Relaxed point defects in Hg4BeSe5 (I-4)

Each is one defect in a periodic cell, named by the atoms that it adds and removes. Nearby atoms may have rearranged, and its site needn't be the most stable one. Unless it was free, the lattice is the bulk crystal's, which may come from another functional.

One interstitial Al atom (AlBe5Hg20Se25, charge +3), loosely relaxed in r2SCAN+rVV10:
51
Lattice="0 9.3359 -5.9569 9.3359 0 -5.9569 -4.6679 -4.6679 -8.9354" pbc="T T T"
Hg 3.799 2.068 -17.854
Se -0.037 4.808 -16.28
Se 5.471 3.034 -16.115
Hg 0.939 2.764 -14.954
Be 4.628 4.672 -14.865
Hg 2.607 -0.478 -14.717
Se -2.996 5.42 -13.663
Se 2.992 3.822 -13.634
Se 6.232 5.458 -13.538
Se 4.773 -0.033 -13.373
Se -0.751 1.721 -13.192
Se 0.875 -1.656 -13.097
Hg 5.186 -2.235 -12.039
Hg 7.339 3.64 -11.99
Hg 1.997 5.596 -12.007
Be 0.014 0.052 -11.938
Hg 3.748 1.959 -11.918
Hg -2.013 3.7 -11.91
Hg 1.97 -3.813 -11.828
Hg 5.738 7.4 -11.799
Se 1.683 0.828 -10.693
Se -1.609 -0.717 -10.617
Se 7.712 8.626 -10.646
Se 0.049 4.611 -10.518
Se 3.892 6.28 -10.279
Se 5.455 3.047 -10.235
Se 3.773 -2.96 -10.048
Hg 0.887 2.66 -8.959
Be 4.666 4.684 -8.958
Hg -1.128 6.289 -9.003
Hg 2.496 -0.846 -8.906
Hg -2.654 1.023 -8.938
Hg -1.032 -2.546 -8.81
Hg 6.251 1.022 -8.842
Hg 2.984 8.198 -8.846
Se 2.983 3.849 -7.758
Se 6.348 5.541 -7.758
Se 8.573 1.697 -7.369
Se 0.692 7.673 -7.366
Se 4.503 -0.092 -7.315
Se -0.759 1.653 -7.194
Se 0.747 -1.662 -7.123
Hg 4.106 2.148 -6.093
Be -0.012 0.021 -5.886
Hg 2.153 5.304 -5.807
Se -0.076 4.807 -4.595
Se -1.703 -0.727 -4.543
Se 1.655 0.76 -4.532
Hg 1.057 3.062 -3.053
Al -0.027 0.018 -2.98
Be 0.007 0.047 -0.061

One interstitial Al atom (AlBe5Hg20Se25, charge +1), loosely relaxed in r2SCAN+rVV10:
51
Lattice="0 9.3359 -5.9569 9.3359 0 -5.9569 -4.6679 -4.6679 -8.9354" pbc="T T T"
Be 4.574 4.731 -20.587
Hg 3.828 2.011 -17.882
Se -0.377 4.631 -16.561
Se 5.536 3.017 -16.131
Hg 0.82 2.734 -15.264
Hg 2.629 -0.848 -14.89
Be 4.68 4.686 -14.917
Se 2.966 3.665 -13.851
Se 6.329 5.513 -13.638
Se -3.011 5.552 -13.485
Se 4.657 -0.013 -13.408
Se -0.645 1.776 -13.176
Se 0.821 -1.587 -13.104
Hg 1.721 5.514 -12.581
Hg -2.015 3.659 -11.978
Be -0.019 0.073 -11.887
Hg 3.792 1.999 -11.929
Hg 7.223 3.81 -11.866
Hg 5.636 7.552 -11.863
Hg 5.589 -1.874 -11.791
Hg 1.783 -3.694 -11.627
Se 4.203 5.515 -10.899
Se 1.715 0.832 -10.672
Se -1.663 -0.714 -10.619
Se 7.547 8.661 -10.435
Se 0.246 4.731 -10.33
Se 3.845 -2.962 -10.143
Se 5.607 2.632 -10.124
Al 2.339 5.69 -9.453
Hg 2.294 8.122 -9.431
Be 4.85 4.417 -9.065
Hg -1.009 -2.741 -8.99
Hg 2.697 -0.885 -8.934
Hg -2.684 0.95 -8.857
Hg 6.889 0.736 -8.807
Hg 1 2.53 -8.806
Hg -0.873 6.651 -8.685
Se 6.383 5.417 -7.806
Se 3 4.113 -7.719
Se 4.641 0.101 -7.433
Se 0.714 -1.555 -7.29
Se -0.84 1.736 -7.158
Se 8.533 1.708 -7.04
Se 0.713 7.832 -6.967
Be -0.039 0.083 -5.919
Hg 1.922 5.86 -5.72
Hg 3.825 1.758 -5.606
Se -1.575 -0.918 -4.648
Se 1.526 1.02 -4.648
Se -0.041 4.653 -4.458
Hg 0.867 2.837 -2.76

One interstitial Al atom (AlBe5Hg20Se25, charge +2, atomic moments summing to 0.6 μB), loosely relaxed in r2SCAN+rVV10:
51
Lattice="0 9.3359 -5.9569 9.3359 0 -5.9569 -4.6679 -4.6679 -8.9354" pbc="T T T"
Hg 3.659 2.021 -17.722
Se -0.092 4.624 -16.441
Se 5.435 2.93 -15.988
Hg 2.689 -1.068 -14.971
Hg 1.028 2.723 -15.025
Be 4.572 4.675 -14.885
Se -2.953 5.353 -13.688
Se 2.933 3.876 -13.6
Se 6.13 5.607 -13.561
Se 4.577 -0.024 -13.451
Se 0.734 -1.658 -13.271
Se -0.522 1.882 -12.977
Hg 7.87 4.085 -12.252
Hg 5.444 -2.086 -12.084
Hg 1.84 -3.682 -11.945
Be 0.128 0.012 -11.911
Hg 4.035 2.101 -11.945
Hg 5.522 7.664 -11.874
Be 9.303 9.187 -11.859
Hg -2.202 3.673 -11.817
Hg 1.954 5.541 -11.81
Se 1.986 0.605 -10.798
Se -1.55 -0.817 -10.662
Se 7.65 8.504 -10.566
Se 5.709 3.276 -10.372
Se 3.813 -3.06 -10.263
Se -0.011 4.663 -10.167
Se 3.889 6.399 -10.235
Hg -1.637 6.913 -9.154
Hg 0.931 2.104 -9.075
Hg 6.621 1.232 -9.031
Be 4.64 4.723 -9.01
Hg -0.85 -2.735 -8.938
Hg -2.724 0.715 -8.924
Hg 2.582 8.295 -8.937
Hg 2.698 -1.126 -8.833
Al 0.659 5.043 -7.906
Se 2.84 3.985 -7.67
Se 6.288 5.395 -7.657
Se 4.648 0.161 -7.565
Se -0.819 1.61 -7.258
Se 0.697 7.388 -7.279
Se 0.786 -1.752 -7.15
Se 8.55 1.509 -7.199
Be -0.015 -0.027 -5.984
Hg 3.606 1.886 -5.886
Hg 2.192 5.532 -5.296
Se -1.877 -0.602 -4.897
Se 1.594 0.752 -4.65
Se 0.048 4.631 -4.184
Hg 1.042 2.572 -2.786
